Relaxed surfaces of CaNiPd2 (P4/mmm)

Miller indices refer to the conventional cell with roughly a = 4.1 Å, c = 3.8 Å. A slab's termination, or an adsorbate's site, needn't be the most stable one. Unless it was free, the lattice is the bulk crystal's, which may come from another functional.

A (112) slab (7 Ca, 7 Ni and 14 Pd atoms, net moment 4.1 μB), relaxed in PBEsol with the first 12 atoms held:
28
Lattice="5.7065 0 0 0 6.8787 0 0 0 25.3758" pbc="T T F"
Ca 0 2.145 10.696
Ni 2.853 2.145 10.696
Pd 1.427 4.401 11.493
Pd 4.28 4.401 11.493
Ni 0 6.656 12.29
Ca 2.853 6.656 12.29
Pd 1.427 2.034 13.086
Pd 4.28 2.034 13.086
Ca 0 4.289 13.883
Ni 2.853 4.289 13.883
Pd 1.427 6.545 14.679
Pd 4.28 6.545 14.679
Ca 0 0.213 7.5
Pd 1.311 2.686 8.334
Pd 4.396 2.686 8.334
Ni 2.853 0.855 8.391
Ca 2.853 4.815 8.686
Ni 0 4.675 9.34
Pd 1.352 6.734 9.997
Pd 4.354 6.734 9.997
Ni 0 1.788 15.435
Ca 2.853 1.978 15.362
Pd 1.472 4.21 16.281
Pd 4.234 4.21 16.281
Ni 2.853 6.45 16.794
Ca 0 6.219 17.495
Pd 1.406 1.727 17.582
Pd 4.301 1.727 17.582

A (212) slab (16 Ca, 16 Ni and 32 Pd atoms, net moment 11 μB), relaxed in PBEsol with the first 20 atoms held:
64
Lattice="5.5709 0 0 -0.2744 17.0725 0 0 0 25.5407" pbc="T T F"
Pd 1.599 4.362 11.455
Ni 4.384 4.362 11.455
Ni 1.461 12.898 11.455
Pd 4.247 12.898 11.455
Ca 0.274 2.001 12.113
Pd 3.06 2.001 12.113
Pd 0.137 10.538 12.113
Ca 2.923 10.538 12.113
Pd 1.599 8.177 12.77
Ni 4.384 8.177 12.77
Ni 1.461 16.713 12.77
Pd 4.247 16.713 12.77
Ca 0.274 5.816 13.428
Pd 3.06 5.816 13.428
Pd 0.137 14.352 13.428
Ca 2.923 14.352 13.428
Ni 1.736 3.455 14.085
Pd 4.521 3.455 14.085
Pd 1.599 11.992 14.085
Ni 4.384 11.992 14.085
Pd 5.146 14.974 7.651
Pd 2.524 6.669 7.773
Ca 5.401 7.551 8.012
Ca 2.486 16.077 8.023
Pd 5.456 0.433 8.295
Ni 2.552 8.979 8.517
Ca 2.807 2.733 8.919
Ca -0.133 11.278 8.941
Pd 4.237 5.089 9
Pd 1.323 13.593 9.006
Ni 1.156 5.095 9.108
Ni 3.777 13.589 9.117
Pd 0.012 2.822 9.526
Pd 2.643 11.302 9.517
Pd 1.645 0.567 10.243
Pd 4.293 9.089 10.231
Ni 4.172 0.576 10.338
Ni 1.229 9.087 10.326
Ca -0.109 15.326 10.609
Ca 2.834 6.775 10.676
Pd 0.057 6.748 10.815
Pd 2.691 15.283 10.83
Pd 0.492 1.07 14.725
Pd 3.154 9.607 14.711
Ca 3.286 1.042 14.865
Ca 0.383 9.564 14.931
Ni 1.947 7.242 15.203
Ni 4.616 15.803 15.215
Pd 4.475 7.25 15.298
Pd 1.552 15.801 15.309
Pd 0.537 4.995 16.015
Pd 3.202 13.588 16.024
Ni 4.964 2.722 16.433
Ni 2.068 11.301 16.424
Pd 1.883 2.729 16.541
Pd 4.522 11.297 16.535
Ca 3.313 5.085 16.621
Ca 0.408 13.612 16.6
Ni 3.293 15.911 17.024
Pd 0.664 7.384 17.245
Ca 0.718 0.266 17.529
Ca 3.359 8.813 17.518
Pd 3.596 1.149 17.767
Pd 0.7 9.916 17.889

A (221) slab (8 Ca, 8 Ni and 16 Pd atoms, net moment 4.3 μB), relaxed in PBEsol with the first 10 atoms held:
32
Lattice="5.7065 0 0 2.8532 8.1947 0 0 0 25.7188" pbc="T T F"
Pd 1.427 3.911 11.522
Pd 4.28 3.911 11.522
Ni 2.853 1.614 12.191
Ca 5.706 1.614 12.191
Pd 4.28 7.511 12.859
Pd 7.133 7.511 12.859
Ni 2.853 5.214 13.528
Ca 5.706 5.214 13.528
Pd 1.427 2.917 14.197
Pd 4.28 2.917 14.197
Ca 5.706 7.746 7.733
Ni 2.853 7.478 8.435
Pd 5.708 1.682 8.521
Pd 4.274 5.482 8.575
Pd 7.138 5.482 8.576
Ca 2.853 2.832 9.243
Ni 5.706 3.785 9.562
Pd 1.537 0.27 10.215
Pd 4.17 0.271 10.215
Ni 5.706 6.179 10.662
Ca 2.853 6.171 10.888
Ca 2.853 0.657 14.831
Ni 5.706 0.649 15.057
Pd 4.17 6.557 15.504
Pd 7.243 6.558 15.504
Ni 5.706 3.043 16.157
Ca 2.853 3.996 16.476
Pd 1.432 1.346 17.143
Pd 4.274 1.346 17.143
Pd 5.708 5.146 17.198
Ni 5.706 7.545 17.284
Ca 2.853 7.276 17.986

A (211) slab (14 Ca, 14 Ni and 28 Pd atoms, net moment 7.7 μB), relaxed in PBEsol:
56
Lattice="5.5709 0 0 0.5489 13.7465 0 0 0 26.4529" pbc="T T F"
Ni 1.972 13.724 7.396
Pd 4.035 0.605 7.5
Ca 5.001 11.563 7.583
Ca 4.913 4.683 8.105
Pd 2.252 11.507 8.292
Pd 0.552 1.991 8.39
Ni 3.783 2.482 9.197
Pd 0.652 9.578 9.16
Pd 1.87 4.016 9.263
Ca 2.19 7.077 9.33
Ni 3.43 9.691 9.55
Pd 0.57 13.415 9.698
Ca 3.335 13.683 9.832
Pd 4.88 7.307 9.908
Pd 3.884 4.817 10.654
Ni 1.909 11.305 10.76
Pd 4.83 11.331 10.791
Ni 0.688 5.359 10.925
Ca 0.217 2.337 11.217
Pd 2.973 2.101 11.61
Ca 0.673 8.967 11.778
Pd 3.459 8.77 11.861
Pd 1.984 13.573 12.22
Ni 4.87 13.601 12.199
Ni 4.746 6.62 12.448
Pd 1.934 6.697 12.567
Pd 0.412 4.388 13.226
Ca 3.197 4.388 13.226
Pd 0.686 11.261 13.226
Ca 3.472 11.261 13.226
Pd 4.46 2.078 13.886
Ni 1.648 2.155 14.005
Pd 4.959 8.949 14.232
Ni 2.073 8.921 14.254
Pd 2.936 0.006 14.591
Ca 0.699 13.555 14.675
Pd 3.421 6.674 14.843
Ca 0.607 6.438 15.236
Ni 5.706 3.416 15.528
Pd 2.113 11.191 15.662
Ni 5.034 11.217 15.693
Pd 2.51 3.959 15.799
Pd 1.514 1.468 16.545
Ca 3.608 8.839 16.62
Pd 0.802 9.107 16.755
Ni 3.513 12.831 16.903
Ca 4.204 1.699 17.123
Pd 4.524 4.76 17.19
Ni 2.611 6.294 17.256
Pd 0.72 12.944 17.293
Pd 0.271 6.784 18.062
Pd 4.692 11.015 18.161
Ca 1.481 4.093 18.348
Ca 1.942 10.959 18.87
Pd 2.359 8.17 18.953
Ni 4.972 8.798 19.057

A (111) slab (15 Ca, 15 Ni and 30 Pd atoms, net moment 8 μB), relaxed in PBEsol:
60
Lattice="5.5709 0 0 -2.3738 14.7036 0 0 0 24.1817" pbc="T T F"
Ca 4.411 0.694 6.877
Ca 1.763 5.596 6.877
Ca -0.886 10.497 6.877
Pd 1.583 0.692 7.595
Pd 3.069 3.184 7.596
Pd 4.506 5.593 7.595
Pd 0.421 8.085 7.596
Pd 1.858 10.494 7.595
Pd 3.344 12.986 7.596
Ni 0.126 3.249 7.935
Ni 3.049 8.15 7.935
Ni 0.401 13.051 7.935
Ni 4.293 4.087 9.717
Ni 1.645 8.988 9.717
Ni -1.003 13.89 9.717
Pd 0.109 1.527 9.772
Ca 2.931 1.577 9.818
Pd 1.632 4.083 9.771
Pd 3.032 6.429 9.772
Ca 0.283 6.478 9.818
Pd -1.016 8.984 9.771
Pd 0.384 11.33 9.772
Ca 3.206 11.38 9.818
Pd 1.907 13.885 9.771
Pd 1.589 0.717 12.063
Ni 4.374 0.717 12.063
Ca 0.265 3.168 12.063
Pd 3.05 3.168 12.063
Ni 1.726 5.618 12.063
Pd 4.512 5.618 12.063
Pd 0.402 8.069 12.063
Ca 3.187 8.069 12.063
Ni -0.922 10.519 12.063
Pd 1.863 10.519 12.063
Ca 0.539 12.97 12.063
Pd 3.325 12.97 12.063
Ca 3.169 4.758 14.308
Ca 0.521 9.659 14.308
Ca -2.127 14.56 14.308
Ni 1.808 2.248 14.409
Pd 4.468 2.252 14.355
Pd 0.42 4.808 14.355
Ni -0.841 7.149 14.409
Pd 1.82 7.153 14.355
Pd 3.343 9.709 14.355
Pd -0.828 12.055 14.355
Ni 2.082 12.05 14.409
Pd 0.695 14.61 14.355
Ni 0.403 3.086 16.191
Ni 3.326 7.988 16.191
Ni 0.678 12.889 16.191
Pd 1.595 0.742 16.531
Pd 3.031 3.151 16.531
Pd 4.517 5.644 16.531
Pd 0.383 8.052 16.531
Pd 1.869 10.545 16.531
Pd 3.306 12.954 16.531
Ca 4.338 0.74 17.25
Ca 1.69 5.641 17.25
Ca -0.959 10.542 17.25
